Relaxed structures from a DFT study of V on Mo's site at the 1/2⟨111⟩ edge dislocation in Mo (Im-3m)

They can include metastable forms and reference structures, such as a clean host or a free molecule. Learned potentials proposed many of the starting structures, and made any amorphous part.

The defect in the dipole's cell (Mo608V), relaxed in PBEsol with the first 429 atoms held:
609
Lattice="39.4671 0 0 0.48 30.9928 -2.5555 0 0 7.6665" pbc="T T T"
Mo 0.737 15.525 -1.279
Mo 19.166 15.548 -1.276
Mo 3.352 15.666 -1.283
Mo 16.553 15.688 -1.271
Mo 5.978 15.79 -1.285
Mo 13.926 15.808 -1.269
Mo 8.623 15.868 -1.281
Mo 11.278 15.875 -1.274
Mo 0.596 20.058 -1.292
Mo 3.249 20.169 -1.292
Mo 16.651 20.191 -1.264
Mo 5.921 20.255 -1.288
Mo 8.605 20.305 -1.281
Mo 11.294 20.31 -1.274
Mo 13.979 20.27 -1.267
Mo 39.84 24.508 -1.276
Mo 3.116 24.606 -1.279
Mo 16.776 24.633 -1.279
Mo 5.853 24.684 -1.278
Mo 8.585 24.732 -1.278
Mo 11.314 24.739 -1.277
Mo 14.043 24.704 -1.277
Mo 36.798 28.696 -1.271
Mo 39.632 28.833 -1.274
Mo 19.711 28.874 -1.284
Mo 2.982 28.958 -1.275
Mo 16.897 29.002 -1.282
Mo 5.782 29.067 -1.276
Mo 8.563 29.141 -1.276
Mo 14.105 29.103 -1.283
Mo 11.332 29.156 -1.281
Mo 7.921 9.15 -0.061
Mo 0.536 0.027 -0.001
Mo 17.433 0.123 -0.001
Mo 3.369 0.162 -0.002
Mo 6.193 0.287 -0.003
Mo 14.602 0.259 -0.001
Mo 8.998 0.365 -0.001
Mo 11.792 0.355 -0.001
Mo 26 4.092 0.002
Mo 28.751 4.053 -0.001
Mo 31.499 4.063 -0.003
Mo 34.255 4.121 -0.004
Mo 23.237 4.174 0.003
Mo 37.024 4.211 -0.005
Mo 0.342 4.321 -0.009
Mo 20.457 4.281 0.006
Mo 3.151 4.448 -0.015
Mo 17.654 4.41 0.012
Mo 6.005 4.602 -0.018
Mo 14.806 4.567 0.015
Mo 11.882 4.737 0
Mo 8.942 4.756 -0.001
Mo 26.061 8.509 -0.007
Mo 28.769 8.474 -0.003
Mo 31.477 8.481 0.001
Mo 34.185 8.527 0.005
Mo 23.36 8.578 -0.009
Mo 36.887 8.604 0.007
Mo 20.668 8.673 -0.008
Mo 39.581 8.703 0.005
Mo 2.783 8.817 0
Mo 17.996 8.785 -0.003
Mo 15.368 8.926 0.015
Mo 5.402 8.957 -0.021
Mo 10.372 9.237 0.008
Mo 36.768 13.08 0.011
Mo 20.845 13.179 -0.012
Mo 39.395 13.207 0.009
Mo 2.541 13.349 0.006
Mo 18.233 13.32 -0.008
Mo 5.145 13.5 0.004
Mo 15.631 13.474 -0.004
Mo 7.76 13.626 0.002
Mo 13.021 13.609 -0.001
Mo 10.391 13.67 0
Mo 39.271 17.75 -0.011
Mo 2.426 17.883 -0.013
Mo 5.066 17.995 -0.012
Mo 15.719 17.981 0.014
Mo 7.724 18.072 -0.007
Mo 10.396 18.096 0.002
Mo 13.065 18.064 0.01
Mo 39.064 22.264 -0.007
Mo 2.286 22.367 -0.008
Mo 15.813 22.448 0.007
Mo 4.986 22.452 -0.007
Mo 7.693 22.509 -0.004
Mo 10.401 22.529 0.001
Mo 13.109 22.507 0.004
Mo 38.8 26.642 0.008
Mo 2.124 26.756 0.004
Mo 4.898 26.854 0.002
Mo 7.657 26.924 0.001
Mo 10.407 26.95 0
Mo 13.156 26.926 -0.003
Mo 15.914 26.857 -0.004
Mo 35.763 30.797 -0.001
Mo 21.696 30.924 -0.001
Mo 38.594 30.931 -0.001
Mo 12.836 9.119 0.058
Mo 4.847 6.682 1.25
Mo 7.726 6.818 1.226
Mo 30.587 1.847 1.276
Mo 25.041 1.926 1.281
Mo 27.819 1.855 1.279
Mo 33.362 1.905 1.274
Mo 22.242 2.038 1.281
Mo 36.157 2.006 1.274
Mo 38.969 2.127 1.272
Mo 19.421 2.17 1.283
Mo 2.33 2.26 1.269
Mo 16.58 2.319 1.285
Mo 5.179 2.408 1.269
Mo 8.033 2.543 1.271
Mo 13.721 2.477 1.281
Mo 10.875 2.571 1.279
Mo 25.12 6.316 1.276
Mo 27.85 6.268 1.276
Mo 30.578 6.262 1.276
Mo 33.309 6.298 1.277
Mo 22.385 6.396 1.278
Mo 36.044 6.367 1.277
Mo 19.643 6.496 1.283
Mo 38.785 6.46 1.275
Mo 2.066 6.567 1.267
Mo 16.886 6.612 1.296
Mo 14.068 6.742 1.31
Mo 11.056 6.852 1.3
Mo 27.882 10.699 1.27
Mo 30.571 10.69 1.277
Mo 33.258 10.725 1.284
Mo 22.534 10.842 1.262
Mo 25.2 10.752 1.264
Mo 35.934 10.801 1.29
Mo 38.594 10.906 1.29
Mo 1.764 11.03 1.288
Mo 19.887 10.957 1.265
Mo 17.268 11.093 1.27
Mo 4.369 11.178 1.281
Mo 14.681 11.264 1.281
Mo 6.945 11.353 1.271
Mo 12.107 11.42 1.286
Mo 9.524 11.462 1.274
Mo 38.463 15.43 1.279
Mo 1.608 15.573 1.275
Mo 17.425 15.642 1.284
Mo 4.225 15.71 1.271
Mo 6.857 15.822 1.271
Mo 14.804 15.772 1.287
Mo 9.509 15.879 1.276
Mo 12.163 15.86 1.284
Mo 1.477 20.097 1.264
Mo 4.138 20.201 1.263
Mo 14.872 20.248 1.29
Mo 6.814 20.276 1.27
Mo 9.502 20.311 1.276
Mo 12.19 20.302 1.284
Mo 1.288 24.542 1.279
Mo 4.029 24.635 1.277
Mo 6.765 24.704 1.276
Mo 9.495 24.739 1.278
Mo 12.223 24.732 1.278
Mo 14.953 24.684 1.278
Mo 37.745 28.743 1.284
Mo 1.106 28.876 1.282
Mo 3.917 28.997 1.28
Mo 17.833 28.961 1.272
Mo 6.712 29.097 1.28
Mo 12.255 29.145 1.275
Mo 15.033 29.074 1.272
Mo 9.486 29.154 1.278
Mo 37.95 4.246 2.55
Mo 1.275 4.361 2.545
Mo 4.096 4.495 2.539
Mo 6.971 4.659 2.537
Mo 26.964 8.493 2.55
Mo 21.564 8.639 2.547
Mo 24.26 8.552 2.547
Mo 6.254 9.014 2.521
Mo 8.748 9.203 2.507
Mo 19.102 13.271 2.546
Mo 0.676 17.796 2.544
Mo 3.303 17.923 2.542
Mo 5.95 18.025 2.544
Mo 0.491 22.3 2.548
Mo 3.185 22.398 2.547
Mo 5.887 22.475 2.549
Mo 1.48 0.072 2.554
Mo 18.378 0.075 2.554
Mo 4.312 0.206 2.554
Mo 15.544 0.216 2.554
Mo 7.13 0.321 2.553
Mo 12.727 0.331 2.556
Mo 9.93 0.373 2.554
Mo 24.16 4.143 2.558
Mo 26.917 4.074 2.557
Mo 29.666 4.051 2.554
Mo 32.417 4.078 2.552
Mo 35.176 4.148 2.552
Mo 21.386 4.243 2.561
Mo 18.592 4.365 2.566
Mo 15.761 4.51 2.57
Mo 12.871 4.684 2.567
Mo 9.923 4.78 2.555
Mo 29.671 8.472 2.554
Mo 32.38 8.492 2.558
Mo 35.087 8.55 2.561
Mo 37.787 8.635 2.562
Mo 1.008 8.739 2.56
Mo 18.882 8.746 2.551
Mo 3.665 8.86 2.552
Mo 16.235 8.876 2.562
Mo 13.665 9.045 2.599
Mo 11.18 9.222 2.593
Mo 35.006 13.008 2.566
Mo 37.646 13.12 2.566
Mo 0.801 13.253 2.564
Mo 3.409 13.399 2.561
Mo 16.498 13.422 2.551
Mo 6.015 13.547 2.559
Mo 13.892 13.569 2.553
Mo 8.635 13.652 2.557
Mo 11.269 13.661 2.556
Mo 16.6 17.945 2.569
Mo 13.952 18.041 2.567
Mo 8.614 18.086 2.55
Mo 11.287 18.092 2.56
Mo 16.712 22.421 2.562
Mo 8.596 22.52 2.553
Mo 11.304 22.526 2.557
Mo 14.012 22.491 2.56
Mo 39.732 26.682 2.562
Mo 3.05 26.791 2.558
Mo 16.837 26.826 2.55
Mo 5.819 26.882 2.557
Mo 8.574 26.938 2.556
Mo 11.323 26.948 2.554
Mo 14.074 26.907 2.552
Mo 36.706 30.841 2.555
Mo 39.539 30.976 2.555
Mo 28.742 1.844 3.833
Mo 25.969 1.896 3.836
Mo 31.511 1.86 3.83
Mo 34.292 1.935 3.829
Mo 23.177 1.997 3.836
Mo 37.092 2.045 3.829
Mo 20.364 2.124 3.837
Mo 0.443 2.17 3.827
Mo 3.277 2.308 3.824
Mo 17.53 2.267 3.84
Mo 14.674 2.425 3.839
Mo 6.132 2.458 3.825
Mo 8.98 2.568 3.826
Mo 11.822 2.555 3.837
Mo 26.031 6.296 3.831
Mo 28.759 6.262 3.831
Mo 31.488 6.269 3.831
Mo 34.22 6.318 3.832
Mo 23.297 6.366 3.832
Mo 36.957 6.397 3.832
Mo 0.233 6.494 3.828
Mo 20.558 6.461 3.835
Mo 2.987 6.605 3.816
Mo 17.809 6.572 3.845
Mo 5.788 6.724 3.801
Mo 8.73 6.847 3.791
Mo 26.093 10.73 3.821
Mo 28.778 10.691 3.827
Mo 31.467 10.697 3.834
Mo 34.152 10.747 3.842
Mo 23.421 10.809 3.817
Mo 36.823 10.834 3.845
Mo 20.767 10.916 3.819
Mo 39.476 10.945 3.845
Mo 18.138 11.045 3.824
Mo 2.636 11.076 3.842
Mo 5.231 11.236 3.833
Mo 15.54 11.203 3.832
Mo 7.805 11.399 3.826
Mo 12.967 11.376 3.841
Mo 10.387 11.468 3.835
Mo 39.334 15.478 3.833
Mo 2.48 15.62 3.828
Mo 18.296 15.595 3.837
Mo 15.679 15.732 3.841
Mo 5.101 15.752 3.825
Mo 7.739 15.848 3.828
Mo 13.045 15.837 3.841
Mo 10.394 15.881 3.835
Mo 39.184 20.016 3.82
Mo 2.362 20.134 3.819
Mo 5.028 20.23 3.821
Mo 15.762 20.221 3.846
Mo 7.709 20.293 3.827
Mo 10.398 20.313 3.834
Mo 13.085 20.288 3.841
Mo 38.925 24.473 3.838
Mo 2.202 24.575 3.833
Mo 4.942 24.661 3.832
Mo 7.675 24.72 3.832
Mo 10.405 24.741 3.833
Mo 13.133 24.72 3.833
Mo 15.864 24.66 3.832
Mo 38.689 28.789 3.839
Mo 2.045 28.918 3.836
Mo 18.771 28.919 3.827
Mo 4.851 29.034 3.835
Mo 15.964 29.04 3.828
Mo 7.638 29.122 3.835
Mo 13.179 29.128 3.829
Mo 10.409 29.159 3.832
Mo 15.018 6.695 3.86
Mo 12.106 6.833 3.881
Mo 19.324 0.027 5.11
Mo 2.425 0.117 5.11
Mo 5.254 0.248 5.109
Mo 16.488 0.17 5.109
Mo 8.065 0.348 5.109
Mo 13.663 0.298 5.111
Mo 10.86 0.369 5.109
Mo 25.081 4.116 5.113
Mo 27.834 4.061 5.111
Mo 30.582 4.054 5.108
Mo 33.335 4.097 5.107
Mo 22.313 4.207 5.115
Mo 36.099 4.179 5.106
Mo 19.526 4.322 5.119
Mo 38.878 4.283 5.103
Mo 2.211 4.403 5.099
Mo 5.047 4.546 5.093
Mo 16.71 4.458 5.126
Mo 13.843 4.626 5.127
Mo 7.948 4.712 5.099
Mo 10.895 4.772 5.108
Mo 25.16 8.528 5.103
Mo 27.866 8.482 5.106
Mo 30.574 8.474 5.11
Mo 33.283 8.508 5.114
Mo 22.462 8.607 5.102
Mo 35.988 8.576 5.117
Mo 19.774 8.708 5.104
Mo 38.685 8.668 5.117
Mo 1.898 8.776 5.114
Mo 17.114 8.829 5.112
Mo 4.54 8.907 5.101
Mo 14.512 8.981 5.139
Mo 7.095 9.082 5.061
Mo 9.574 9.234 5.087
Mo 35.888 13.042 5.121
Mo 19.972 13.224 5.099
Mo 38.521 13.163 5.121
Mo 1.672 13.3 5.119
Mo 4.277 13.45 5.115
Mo 17.365 13.37 5.104
Mo 14.762 13.523 5.107
Mo 6.886 13.59 5.114
Mo 12.146 13.64 5.111
Mo 9.513 13.667 5.112
Mo 38.4 17.703 5.101
Mo 1.55 17.84 5.099
Mo 17.478 17.906 5.124
Mo 4.184 17.96 5.098
Mo 14.837 18.013 5.123
Mo 6.836 18.051 5.101
Mo 9.504 18.094 5.109
Mo 12.177 18.081 5.118
Mo 1.388 22.334 5.103
Mo 4.085 22.426 5.103
Mo 6.79 22.494 5.105
Mo 9.499 22.527 5.11
Mo 12.207 22.519 5.113
Mo 14.913 22.471 5.117
Mo 37.864 26.6 5.121
Mo 1.196 26.72 5.116
Mo 3.974 26.824 5.113
Mo 17.761 26.792 5.105
Mo 6.739 26.905 5.112
Mo 9.491 26.947 5.111
Mo 12.239 26.94 5.108
Mo 14.993 26.884 5.107
Mo 34.821 30.755 5.111
Mo 37.65 30.886 5.111
Mo 20.75 30.972 5.11
Mo 12.011 9.179 5.168
Mo 6.746 6.771 6.35
Mo 29.665 1.842 6.388
Mo 26.895 1.872 6.391
Mo 32.435 1.88 6.385
Mo 24.11 1.959 6.391
Mo 35.223 1.969 6.385
Mo 21.304 2.08 6.392
Mo 38.03 2.085 6.383
Mo 1.385 2.214 6.382
Mo 18.477 2.218 6.394
Mo 4.227 2.357 6.38
Mo 15.628 2.372 6.396
Mo 7.084 2.505 6.384
Mo 12.77 2.521 6.391
Mo 9.927 2.575 6.386
Mo 24.209 6.34 6.387
Mo 26.94 6.28 6.386
Mo 29.668 6.26 6.387
Mo 32.398 6.281 6.387
Mo 35.132 6.341 6.387
Mo 21.472 6.427 6.389
Mo 37.871 6.428 6.387
Mo 1.149 6.53 6.381
Mo 18.727 6.533 6.397
Mo 3.913 6.644 6.367
Mo 15.956 6.653 6.412
Mo 13.098 6.794 6.433
Mo 9.837 6.851 6.375
Mo 26.987 10.712 6.378
Mo 29.674 10.688 6.385
Mo 32.363 10.709 6.392
Mo 24.31 10.779 6.374
Mo 35.044 10.772 6.399
Mo 21.649 10.878 6.373
Mo 37.71 10.868 6.401
Mo 0.888 10.987 6.401
Mo 19.011 11 6.377
Mo 3.505 11.125 6.396
Mo 16.403 11.146 6.383
Mo 6.089 11.297 6.385
Mo 13.826 11.325 6.396
Mo 8.665 11.438 6.381
Mo 11.248 11.452 6.396
Mo 37.592 15.383 6.391
Mo 27.984 24.107 -1.37
Mo 29.67 19.54 -1.281
Mo 27.101 19.623 -1.29
Mo 32.25 19.617 -1.273
Mo 24.532 19.794 -1.278
Mo 34.828 19.777 -1.28
Mo 37.43 19.93 -1.289
Mo 21.936 19.955 -1.27
Mo 19.307 20.084 -1.266
Mo 25.075 24.299 -1.307
Mo 22.274 24.423 -1.295
Mo 37.087 24.397 -1.264
Mo 19.52 24.538 -1.284
Mo 28.257 28.436 -1.286
Mo 31.097 28.433 -1.273
Mo 33.946 28.548 -1.272
Mo 25.41 28.564 -1.286
Mo 22.551 28.728 -1.287
Mo 31.365 24.155 -1.226
Mo 34.29 24.28 -1.248
Mo 26.409 21.94 -0.054
Mo 28.786 12.909 -0.006
Mo 31.459 12.917 0.003
Mo 26.12 12.958 -0.013
Mo 34.122 12.979 0.009
Mo 23.472 13.053 -0.015
Mo 28.803 17.339 0
Mo 26.179 17.432 -0.002
Mo 31.433 17.356 -0.002
Mo 34.051 17.464 -0.006
Mo 23.573 17.575 0.002
Mo 36.659 17.608 -0.008
Mo 20.97 17.728 0.008
Mo 18.353 17.864 0.012
Mo 28.873 21.77 -0.043
Mo 33.8 21.996 0.029
Mo 23.844 22.121 -0.012
Mo 36.4 22.144 0.002
Mo 21.196 22.254 0.001
Mo 18.51 22.361 0.006
Mo 30.158 26.217 -0.007
Mo 27.223 26.293 -0.023
Mo 33.111 26.348 0.017
Mo 24.326 26.481 -0.018
Mo 35.981 26.509 0.015
Mo 21.489 26.631 -0.013
Mo 18.69 26.755 -0.008
Mo 30.145 30.627 -0.002
Mo 27.35 30.665 -0.003
Mo 32.945 30.682 0.001
Mo 24.533 30.78 -0.002
Mo 31.302 21.807 0.058
Mo 26.026 24.245 1.241
Mo 27.909 15.142 1.271
Mo 30.564 15.125 1.279
Mo 25.266 15.225 1.267
Mo 33.214 15.184 1.284
Mo 35.844 15.296 1.283
Mo 22.646 15.356 1.27
Mo 20.035 15.499 1.277
Mo 30.538 19.545 1.284
Mo 27.958 19.575 1.273
Mo 25.386 19.727 1.275
Mo 33.115 19.659 1.284
Mo 35.694 19.83 1.273
Mo 22.803 19.904 1.283
Mo 20.185 20.043 1.288
Mo 38.305 19.974 1.265
Mo 17.539 20.158 1.291
Mo 29.058 24.142 1.254
Mo 32.361 24.187 1.327
Mo 35.23 24.32 1.304
Mo 23.198 24.384 1.256
Mo 38.007 24.435 1.286
Mo 20.435 24.503 1.27
Mo 17.691 24.604 1.275
Mo 29.203 28.425 1.273
Mo 26.362 28.513 1.27
Mo 32.043 28.46 1.281
Mo 34.898 28.597 1.284
Mo 23.502 28.675 1.268
Mo 20.657 28.827 1.27
Mo 27.007 12.935 2.544
Mo 24.353 13.018 2.541
Mo 21.718 13.135 2.542
Mo 37.528 17.657 2.547
Mo 27.224 21.863 2.509
Mo 24.706 22.068 2.537
Mo 28.209 26.25 2.55
Mo 25.286 26.42 2.536
Mo 22.429 26.584 2.54
Mo 19.621 26.716 2.547
Mo 29.677 12.906 2.553
Mo 32.348 12.932 2.561
Mo 29.676 17.335 2.557
Mo 27.049 17.387 2.555
Mo 32.307 17.383 2.553
Mo 24.439 17.523 2.556
Mo 34.921 17.51 2.55
Mo 21.838 17.679 2.562
Mo 19.227 17.82 2.566
Mo 29.665 21.773 2.569
Mo 32.125 21.863 2.62
Mo 34.653 22.049 2.576
Mo 22.081 22.214 2.556
Mo 37.284 22.186 2.554
Mo 19.409 22.327 2.56
Mo 31.146 26.248 2.553
Mo 34.075 26.405 2.572
Mo 36.926 26.555 2.568
Mo 28.283 30.642 2.554
Mo 31.076 30.636 2.554
Mo 25.476 30.736 2.553
Mo 33.882 30.717 2.556
Mo 22.645 30.873 2.555
Mo 28.794 15.126 3.829
Mo 31.448 15.138 3.836
Mo 26.145 15.191 3.823
Mo 34.092 15.217 3.84
Mo 23.517 15.309 3.825
Mo 36.718 15.34 3.837
Mo 20.905 15.451 3.83
Mo 28.813 19.559 3.836
Mo 31.393 19.576 3.842
Mo 26.245 19.67 3.831
Mo 33.969 19.718 3.838
Mo 23.671 19.852 3.837
Mo 36.559 19.882 3.826
Mo 21.063 20 3.843
Mo 18.424 20.122 3.846
Mo 30.289 24.147 3.849
Mo 27.01 24.175 3.792
Mo 24.133 24.341 3.806
Mo 21.354 24.464 3.823
Mo 18.604 24.572 3.829
Mo 30.15 28.423 3.835
Mo 27.311 28.47 3.825
Mo 32.993 28.5 3.836
Mo 24.455 28.62 3.824
Mo 35.85 28.647 3.84
Mo 21.602 28.778 3.825
Mo 33.335 24.233 3.873
Mo 36.162 24.358 3.853
Mo 27.896 12.92 5.102
Mo 30.568 12.908 5.111
Mo 25.235 12.986 5.097
Mo 33.236 12.953 5.119
Mo 22.594 13.094 5.096
Mo 30.555 17.339 5.11
Mo 27.924 17.358 5.111
Mo 33.18 17.421 5.107
Mo 25.307 17.471 5.112
Mo 22.706 17.628 5.115
Mo 35.791 17.559 5.105
Mo 20.099 17.775 5.12
V 28.04 21.768 5.057
Mo 30.419 21.791 5.147
Mo 25.601 22.016 5.079
Mo 35.517 22.099 5.12
Mo 22.978 22.169 5.107
Mo 38.168 22.226 5.107
Mo 20.303 22.291 5.115
Mo 17.613 22.392 5.117
Mo 29.19 26.22 5.107
Mo 32.137 26.295 5.122
Mo 26.249 26.358 5.089
Mo 23.376 26.535 5.094
Mo 35.032 26.46 5.126
Mo 20.552 26.675 5.1
Mo 29.214 30.629 5.11
Mo 26.413 30.697 5.108
Mo 32.009 30.654 5.111
Mo 23.59 30.825 5.11
Mo 32.931 21.936 5.16
Mo 29.678 15.122 6.387
Mo 27.026 15.162 6.38
Mo 32.332 15.158 6.393
Mo 24.392 15.267 6.379
Mo 34.97 15.255 6.395
Mo 21.775 15.403 6.383
